Relaxed surfaces of Mo2GaC (P63/mmc)

Miller indices refer to the conventional cell with roughly a = 3.0 Å, c = 13.1 Å. A slab's termination, or an adsorbate's site, needn't be the most stable one. Unless it was free, the lattice is the bulk crystal's, which may come from another functional.

A (0001) slab (2 C, 2 Ga and 4 Mo atoms), relaxed in r2SCAN with the first 5 atoms held:
8
Lattice="3.0564 0 0 -1.5282 2.6469 0 0 0 25.5611" pbc="T T F"
Mo 0 1.765 6.096
C 0 0 7.193
Mo 1.528 0.882 8.387
Ga 0 1.765 10.476
Mo 1.528 0.882 12.585
C 0 0 13.752
Mo 0 1.765 14.912
Ga 1.528 0.882 17.05

A (0001) slab with N added as an adsorbate (6 C, 6 Ga, 12 Mo and 1 N atoms), relaxed in r2SCAN with the first 15 atoms held:
25
Lattice="0 5.2938 0 -4.5845 2.6469 0 0 0 25.5611" pbc="T T F"
Ga -1.528 0.882 6.014
Ga -3.056 3.529 6.014
Ga 0 3.529 6.014
Mo -3.056 1.765 8.152
Mo 0 1.765 8.152
Mo -1.528 4.411 8.152
C 0 0 9.312
C -1.528 2.647 9.312
C -3.056 5.294 9.312
Mo -1.528 0.882 10.476
Mo -3.056 3.529 10.476
Mo 0 3.529 10.476
Ga -3.056 1.765 12.585
Ga 0 1.765 12.585
Ga -1.528 4.411 12.585
Mo -1.56 0.901 14.686
Mo -3.025 3.547 14.686
Mo 0 3.493 14.686
C 0 0 15.687
C -1.528 2.647 15.97
C -3.056 5.294 15.97
Mo 0 1.632 17.029
Mo -3.171 1.831 17.029
Mo -1.414 4.478 17.029
N 0 0 18.205

A (0001) slab with N added as an adsorbate (6 C, 6 Ga, 12 Mo and 1 N atoms), relaxed in r2SCAN with the first 15 atoms held:
25
Lattice="0 5.2938 0 -4.5845 2.6469 0 0 0 25.5611" pbc="T T F"
Ga -1.528 0.882 6.014
Ga -3.056 3.529 6.014
Ga 0 3.529 6.014
Mo -3.056 1.765 8.152
Mo 0 1.765 8.152
Mo -1.528 4.411 8.152
C 0 0 9.312
C -1.528 2.647 9.312
C -3.056 5.294 9.312
Mo -1.528 0.882 10.476
Mo -3.056 3.529 10.476
Mo 0 3.529 10.476
Ga -3.056 1.765 12.585
Ga 0 1.765 12.585
Ga -1.528 4.411 12.585
Mo -1.527 0.882 14.704
Mo -3.056 3.529 14.757
Mo 0 3.529 14.757
C -0.009 0.005 15.844
C -1.528 2.635 15.844
C -3.046 5.299 15.844
Mo -2.963 1.711 17.025
Mo -0.091 1.711 17.026
Mo -1.528 4.517 17.026
N -1.527 0.882 18.144

A (0001) slab with O added as an adsorbate (6 C, 6 Ga, 12 Mo and 1 O atoms), relaxed in r2SCAN with the first 15 atoms held:
25
Lattice="0 5.2938 0 -4.5845 2.6469 0 0 0 25.5611" pbc="T T F"
Ga -1.528 0.882 6.014
Ga -3.056 3.529 6.014
Ga 0 3.529 6.014
Mo -3.056 1.765 8.152
Mo 0 1.765 8.152
Mo -1.528 4.411 8.152
C 0 0 9.312
C -1.528 2.647 9.312
C -3.056 5.294 9.312
Mo -1.528 0.882 10.476
Mo -3.056 3.529 10.476
Mo 0 3.529 10.476
Ga -3.056 1.765 12.585
Ga 0 1.765 12.585
Ga -1.528 4.411 12.585
Mo -1.559 0.9 14.688
Mo -3.026 3.547 14.688
Mo 0 3.494 14.688
C 0 0 15.725
C -1.528 2.647 15.967
C -3.056 5.294 15.967
Mo 0 1.653 17.026
Mo -3.153 1.82 17.026
Mo -1.432 4.467 17.026
O 0 0 18.279

A (0001) slab with O added as an adsorbate (6 C, 6 Ga, 12 Mo and 1 O atoms), relaxed in r2SCAN with the first 15 atoms held:
25
Lattice="0 5.2938 0 -4.5845 2.6469 0 0 0 25.5611" pbc="T T F"
Ga -1.528 0.882 6.014
Ga -3.056 3.529 6.014
Ga 0 3.529 6.014
Mo -3.056 1.765 8.152
Mo 0 1.765 8.152
Mo -1.528 4.411 8.152
C 0 0 9.312
C -1.528 2.647 9.312
C -3.056 5.294 9.312
Mo -1.528 0.882 10.476
Mo -3.056 3.529 10.476
Mo 0 3.529 10.476
Ga -3.056 1.765 12.585
Ga 0 1.765 12.585
Ga -1.528 4.411 12.585
Mo -1.528 0.882 14.703
Mo -3.056 3.529 14.718
Mo 0 3.529 14.718
C -4.545 2.624 15.847
C -1.528 2.692 15.847
C -3.096 5.271 15.847
Mo -2.944 1.7 16.98
Mo -0.113 1.7 16.98
Mo -1.528 4.541 16.98
O -1.528 0.882 18.277
